Tetragonal MgAgAuGeS4 from first principles

MgAgAuGeS4 was derived from MgAg2GeS4 (I-4; itself a constructed crystal) by replacing 50% of the Ag by Au in an ordered pattern.

Method
Our DFT code relaxed the cell in r2SCAN, with our DFT code's soft PAW datasets, plane waves to 500 eV, Gaussian smearing of 0.02 eV. That geometry also served for the hybrid HSE06 (our DFT code). A copy was also relaxed with PBEsol (our DFT code).

Computing times, on virtual CPUs of a shared AMD EPYC server
Method | k-points | One run
r2SCAN (our DFT code) | 6×6×6 | 74 s on 1 CPU
PBEsol (our DFT code) | 6×6×6 | 40 s on 1 CPU
r2SCAN+D3(BJ) (GPAW) | 6×6×6 | not given
HSE06 (our DFT code) | 4×4×4 | 49 s on 2 CPUs
RS-DDH+SOC (our DFT code) | 4×4×4 | 2.5 min on 6 CPUs
One run is the wall time to compute the 8-atom cell from scratch, at fixed geometry with those k-points, plus any analysis of its bands, orbitals and charges, which differs between methods. One run of RS-DDH+SOC (our DFT code) leaves out the run for its permittivity.

A machine-learned potential finds that this structure, once disturbed, distorts and gains at least 15 meV per atom. The formation energy's elemental references include the S8 molecule.

Structure
{"space_group": "I-4 (No. 82)", "abc_angstrom": [5.714, 5.714, 10.854], "angles": [90, 90, 90], "sites": [["Mg", "2b", 0, 0, 0.5], ["S", "8g", 0.2211, 0.2703, 0.3694], ["Ge", "2c", 0, 0.5, 0.25], ["Au", "2a", 0, 0, 0], ["Ag", "2d", 0.5, 0, 0.25]]}

Mg has 4 S at 2.45 Å; Ag has 4 S at 2.57 Å; Ge has 4 S at 2.24 Å.

Properties
Property | r2SCAN | HSE06 | PBEsol
Band gap (eV) | 1.23 | 1.88 | 0.67
Formation energy (eV/atom) | −0.581 | n/a | −0.481
Volume per atom (Å³) | 22.15 | n/a | 21.64
Harmonic-mean electron mass (m_e) | 0.187 | n/a | 0.128
Harmonic-mean hole mass (m_e) | 0.71 | n/a | 0.43

In r2SCAN the gap is direct; the valence edge is mainly S p and Au d.

Stability
At 0 K, r2SCAN finds it unstable, with imaginary vibration at the zone centre (down to 32i cm⁻¹).